Relaxed surfaces of NiPt2Sb2Pb (P63/mmc)

Miller indices refer to the conventional cell with roughly a = 4.1 Å, c = 16.2 Å. A slab's termination, or an adsorbate's site, needn't be the most stable one. Unless it was free, the lattice is the bulk crystal's, which may come from another functional.

A (10-10) slab (6 Ni, 6 Pb, 12 Pt and 12 Sb atoms), relaxed in r2SCAN:
36
Lattice="4.1386 0 0 0 16.2311 0 0 0 23.9777" pbc="T T F"
Pb 0 4.058 7.14
Sb 0 9.247 7.427
Sb 0 15.1 7.427
Pt 2.069 2.638 8.519
Pt 2.069 5.477 8.519
Pt 2.069 10.669 8.489
Pt 2.069 13.678 8.489
Ni 2.069 0.02 8.596
Ni 2.069 8.095 8.596
Sb 0 1.263 9.523
Sb 0 6.853 9.523
Pb 0 12.173 9.486
Sb 2.069 9.341 10.84
Sb 2.069 15.006 10.84
Pb 2.069 4.058 10.877
Ni 0 0 11.989
Pt 0 2.582 12.014
Pt 0 5.534 12.014
Ni 0 8.116 11.989
Pt 0 10.697 11.964
Pt 0 13.65 11.964
Sb 2.069 1.226 13.138
Sb 2.069 6.89 13.138
Pb 2.069 12.173 13.101
Pb 0 4.058 14.492
Sb 0 9.378 14.455
Sb 0 14.969 14.455
Ni 2.069 8.136 15.382
Ni 2.069 16.211 15.382
Pt 2.069 2.553 15.489
Pt 2.069 5.562 15.489
Pt 2.069 10.754 15.459
Pt 2.069 13.593 15.459
Sb 0 1.131 16.55
Sb 0 6.984 16.55
Pb 0 12.173 16.838

A (10-10) slab with H added as an adsorbate (1 H, 12 Ni, 12 Pb, 24 Pt and 24 Sb atoms), relaxed in r2SCAN with the first 48 atoms held:
73
Lattice="8.2772 0 0 0 16.2311 0 0 0 23.9777" pbc="T T F"
Pb 0 4.058 5.89
Pb 4.139 4.058 5.89
Sb 0 9.247 6.177
Sb 4.139 9.247 6.177
Sb 0 15.1 6.177
Sb 4.139 15.1 6.177
Pt 2.069 10.669 7.239
Pt 6.208 10.669 7.239
Pt 2.069 13.678 7.239
Pt 6.208 13.678 7.239
Ni 2.069 0.02 7.346
Ni 6.208 0.02 7.346
Pt 2.069 2.638 7.269
Pt 6.208 2.638 7.269
Pt 2.069 5.477 7.269
Pt 6.208 5.477 7.269
Ni 2.069 8.095 7.346
Ni 6.208 8.095 7.346
Pb 0 12.173 8.236
Pb 4.139 12.173 8.236
Sb 0 1.263 8.273
Sb 4.139 1.263 8.273
Sb 0 6.853 8.273
Sb 4.139 6.853 8.273
Pb 2.069 4.058 9.627
Pb 6.208 4.058 9.627
Sb 2.069 9.341 9.59
Sb 6.208 9.341 9.59
Sb 2.069 15.006 9.59
Sb 6.208 15.006 9.59
Ni 0 0 10.739
Ni 4.139 0 10.739
Ni 0 8.116 10.739
Ni 4.139 8.116 10.739
Pt 0 10.697 10.714
Pt 4.139 10.697 10.714
Pt 0 13.65 10.714
Pt 4.139 13.65 10.714
Pt 0 2.582 10.764
Pt 4.139 2.582 10.764
Pt 0 5.534 10.764
Pt 4.139 5.534 10.764
Sb 2.069 1.226 11.888
Sb 6.208 1.226 11.888
Sb 2.069 6.89 11.888
Sb 6.208 6.89 11.888
Pb 2.069 12.173 11.851
Pb 6.208 12.173 11.851
Pb 4.166 4.058 13.201
Pb 8.25 4.058 13.201
Sb 0.006 9.38 13.205
Sb 4.133 9.38 13.205
Sb 0.006 14.966 13.205
Sb 4.133 14.966 13.205
Ni 2.069 0.012 14.127
Ni 2.069 8.104 14.126
Ni 6.208 8.151 14.121
Ni 6.208 16.195 14.121
Pt 6.208 2.541 14.25
Pt 6.208 5.574 14.25
Pt 2.069 10.753 14.212
Pt 6.208 10.761 14.211
Pt 2.069 13.593 14.212
Pt 6.208 13.585 14.211
Pt 2.069 2.581 14.329
Pt 2.069 5.534 14.328
Sb 4.16 1.104 15.312
Sb 8.256 1.104 15.312
H 2.069 4.057 15.322
Sb 4.159 7.011 15.312
Sb 8.256 7.011 15.312
Pb 0 12.173 15.591
Pb 4.139 12.173 15.591

A (10-10) slab with H added as an adsorbate (1 H, 12 Ni, 12 Pb, 24 Pt and 24 Sb atoms), relaxed in r2SCAN with the first 48 atoms held:
73
Lattice="8.2772 0 0 0 16.2311 0 0 0 23.9777" pbc="T T F"
Pb 0 4.058 5.89
Pb 4.139 4.058 5.89
Sb 0 9.247 6.177
Sb 4.139 9.247 6.177
Sb 0 15.1 6.177
Sb 4.139 15.1 6.177
Pt 2.069 10.669 7.239
Pt 6.208 10.669 7.239
Pt 2.069 13.678 7.239
Pt 6.208 13.678 7.239
Ni 2.069 0.02 7.346
Ni 6.208 0.02 7.346
Pt 2.069 2.638 7.269
Pt 6.208 2.638 7.269
Pt 2.069 5.477 7.269
Pt 6.208 5.477 7.269
Ni 2.069 8.095 7.346
Ni 6.208 8.095 7.346
Pb 0 12.173 8.236
Pb 4.139 12.173 8.236
Sb 0 1.263 8.273
Sb 4.139 1.263 8.273
Sb 0 6.853 8.273
Sb 4.139 6.853 8.273
Pb 2.069 4.058 9.627
Pb 6.208 4.058 9.627
Sb 2.069 9.341 9.59
Sb 6.208 9.341 9.59
Sb 2.069 15.006 9.59
Sb 6.208 15.006 9.59
Ni 0 0 10.739
Ni 4.139 0 10.739
Ni 0 8.116 10.739
Ni 4.139 8.116 10.739
Pt 0 10.697 10.714
Pt 4.139 10.697 10.714
Pt 0 13.65 10.714
Pt 4.139 13.65 10.714
Pt 0 2.582 10.764
Pt 4.139 2.582 10.764
Pt 0 5.534 10.764
Pt 4.139 5.534 10.764
Sb 2.069 1.226 11.888
Sb 6.208 1.226 11.888
Sb 2.069 6.89 11.888
Sb 6.208 6.89 11.888
Pb 2.069 12.173 11.851
Pb 6.208 12.173 11.851
Pb 0.015 4.067 13.231
Pb 4.122 4.067 13.231
Sb 0.004 9.383 13.201
Sb 4.133 9.383 13.201
Sb 4.154 14.97 13.169
Sb 8.259 14.971 13.168
Ni 6.207 8.139 14.123
Ni 2.069 8.153 14.127
Ni 6.207 16.217 14.132
Pt 2.069 2.534 14.247
Pt 6.208 2.579 14.212
Pt 2.069 5.576 14.238
Pt 6.208 5.562 14.233
Pt 2.069 10.78 14.202
Pt 6.207 10.753 14.205
Pt 6.207 13.59 14.209
Ni 2.069 16.18 14.204
Pt 2.067 13.58 14.338
Sb 4.167 1.169 15.303
Sb 8.248 1.169 15.303
Sb 4.141 6.985 15.292
Sb 8.274 6.985 15.292
H 2.057 14.967 15.344
Pb 4.163 12.143 15.613
Pb 8.25 12.142 15.615

A (10-10) slab with S added as an adsorbate (12 Ni, 12 Pb, 24 Pt, 1 S and 24 Sb atoms), relaxed in r2SCAN with the first 48 atoms held:
73
Lattice="8.2772 0 0 0 16.2311 0 0 0 23.9777" pbc="T T F"
Pb 0 4.058 5.89
Pb 4.139 4.058 5.89
Sb 0 9.247 6.177
Sb 4.139 9.247 6.177
Sb 0 15.1 6.177
Sb 4.139 15.1 6.177
Pt 2.069 10.669 7.239
Pt 6.208 10.669 7.239
Pt 2.069 13.678 7.239
Pt 6.208 13.678 7.239
Ni 2.069 0.02 7.346
Ni 6.208 0.02 7.346
Pt 2.069 2.638 7.269
Pt 6.208 2.638 7.269
Pt 2.069 5.477 7.269
Pt 6.208 5.477 7.269
Ni 2.069 8.095 7.346
Ni 6.208 8.095 7.346
Pb 0 12.173 8.236
Pb 4.139 12.173 8.236
Sb 0 1.263 8.273
Sb 4.139 1.263 8.273
Sb 0 6.853 8.273
Sb 4.139 6.853 8.273
Pb 2.069 4.058 9.627
Pb 6.208 4.058 9.627
Sb 2.069 9.341 9.59
Sb 6.208 9.341 9.59
Sb 2.069 15.006 9.59
Sb 6.208 15.006 9.59
Ni 0 0 10.739
Ni 4.139 0 10.739
Ni 0 8.116 10.739
Ni 4.139 8.116 10.739
Pt 0 10.697 10.714
Pt 4.139 10.697 10.714
Pt 0 13.65 10.714
Pt 4.139 13.65 10.714
Pt 0 2.582 10.764
Pt 4.139 2.582 10.764
Pt 0 5.534 10.764
Pt 4.139 5.534 10.764
Sb 2.069 1.226 11.888
Sb 6.208 1.226 11.888
Sb 2.069 6.89 11.888
Sb 6.208 6.89 11.888
Pb 2.069 12.173 11.851
Pb 6.208 12.173 11.851
Pb 0.008 4.058 13.231
Pb 4.13 4.058 13.231
Sb 4.146 9.414 13.191
Sb 8.27 9.414 13.191
Sb 4.146 14.932 13.191
Sb 8.27 14.932 13.191
Ni 2.069 8.176 14.069
Ni 6.208 8.202 14.107
Ni 6.208 16.145 14.107
Ni 2.069 16.17 14.069
Pt 2.069 10.774 14.215
Pt 6.208 10.782 14.223
Pt 2.069 13.573 14.215
Pt 6.208 13.565 14.223
Pt 6.208 2.448 14.342
Pt 2.069 2.525 14.269
Pt 2.069 5.59 14.269
Pt 6.208 5.667 14.342
Sb 0.05 1.036 15.305
Sb 4.088 1.036 15.305
Sb 0.05 7.08 15.305
Sb 4.088 7.08 15.305
Pb 0 12.173 15.619
Pb 4.138 12.173 15.619
S 6.208 4.058 16.031

A (10-10) slab with S added as an adsorbate (12 Ni, 12 Pb, 24 Pt, 1 S and 24 Sb atoms), relaxed in r2SCAN with the first 48 atoms held:
73
Lattice="8.2772 0 0 0 16.2311 0 0 0 23.9777" pbc="T T F"
Pb 0 4.058 5.89
Pb 4.139 4.058 5.89
Sb 0 9.247 6.177
Sb 4.139 9.247 6.177
Sb 0 15.1 6.177
Sb 4.139 15.1 6.177
Pt 2.069 10.669 7.239
Pt 6.208 10.669 7.239
Pt 2.069 13.678 7.239
Pt 6.208 13.678 7.239
Ni 2.069 0.02 7.346
Ni 6.208 0.02 7.346
Pt 2.069 2.638 7.269
Pt 6.208 2.638 7.269
Pt 2.069 5.477 7.269
Pt 6.208 5.477 7.269
Ni 2.069 8.095 7.346
Ni 6.208 8.095 7.346
Pb 0 12.173 8.236
Pb 4.139 12.173 8.236
Sb 0 1.263 8.273
Sb 4.139 1.263 8.273
Sb 0 6.853 8.273
Sb 4.139 6.853 8.273
Pb 2.069 4.058 9.627
Pb 6.208 4.058 9.627
Sb 2.069 9.341 9.59
Sb 6.208 9.341 9.59
Sb 2.069 15.006 9.59
Sb 6.208 15.006 9.59
Ni 0 0 10.739
Ni 4.139 0 10.739
Ni 0 8.116 10.739
Ni 4.139 8.116 10.739
Pt 0 10.697 10.714
Pt 4.139 10.697 10.714
Pt 0 13.65 10.714
Pt 4.139 13.65 10.714
Pt 0 2.582 10.764
Pt 4.139 2.582 10.764
Pt 0 5.534 10.764
Pt 4.139 5.534 10.764
Sb 2.069 1.226 11.888
Sb 6.208 1.226 11.888
Sb 2.069 6.89 11.888
Sb 6.208 6.89 11.888
Pb 2.069 12.173 11.851
Pb 6.208 12.173 11.851
Sb 8.253 14.96 13.139
Pb 0.023 4.065 13.23
Pb 4.102 4.072 13.216
Sb 4.126 9.366 13.194
Sb 8.275 9.37 13.199
Sb 4.166 14.944 13.175
Ni 2.062 8.139 14.133
Ni 6.201 8.124 14.123
Ni 2.113 16.213 14.107
Pt 6.197 2.587 14.178
Pt 6.199 5.544 14.228
Pt 2.062 5.58 14.249
Pt 2.066 10.742 14.2
Pt 6.195 10.738 14.183
Pt 6.213 13.575 14.22
Ni 6.233 16.22 14.156
Pt 2.066 2.568 14.278
Pt 2.006 13.536 14.34
Sb 4.198 1.201 15.309
Sb 4.144 6.976 15.299
Sb 8.258 6.974 15.295
Sb 0.012 1.092 15.36
Pb 4.156 12.121 15.614
Pb 8.229 12.076 15.667
S 1.822 15.175 16.048
